Relaxed surfaces of Sn5S5P12 (Pm)

Miller indices refer to the conventional cell with roughly a = 4.4 Å, b = 19.9 Å, c = 11.3 Å, beta = 90.1°. A slab's termination, or an adsorbate's site, needn't be the most stable one. Unless it was free, the lattice is the bulk crystal's, which may come from another functional.

A (001) slab (24 P, 10 S and 10 Sn atoms), relaxed in r2SCAN+rVV10 with the first 22 atoms held:
44
Lattice="4.4734 0 0 0 19.7256 0 0 0 22.4606" pbc="T T F"
P 1.206 0 9.272
P 2.669 1.647 9.26
P 1.153 3.256 9.269
P 2.578 4.935 9.268
P 1.053 6.544 9.262
P 2.491 8.219 9.272
P 1.006 9.863 9.261
P 2.491 11.506 9.272
P 1.053 13.182 9.262
P 2.578 14.791 9.268
P 1.153 16.47 9.269
P 2.669 18.079 9.26
Sn 3.899 0 12.426
Sn 3.964 3.963 12.424
Sn 4.058 7.905 12.411
Sn 4.058 11.821 12.411
Sn 3.964 15.762 12.424
S 2.255 5.959 12.749
S 2.299 9.863 12.748
S 2.255 13.766 12.749
S 2.169 1.998 12.756
S 2.169 17.728 12.756
P 3.416 1.631 7.147
P 3.416 18.095 7.147
P 0.423 0 7.156
P 0.383 3.294 7.154
P 3.349 4.905 7.158
P 0.303 6.58 7.151
P 3.282 8.206 7.169
P 0.264 9.863 7.152
P 3.282 11.52 7.169
P 0.303 13.145 7.151
P 3.349 14.821 7.158
P 0.383 16.432 7.154
S 4.421 0 14.956
S 4.455 3.971 14.961
S 0.033 7.906 14.96
S 0.033 11.82 14.96
S 4.455 15.755 14.961
Sn 1.693 1.978 15.297
Sn 1.763 5.929 15.294
Sn 1.802 9.863 15.294
Sn 1.763 13.797 15.294
Sn 1.693 17.748 15.297
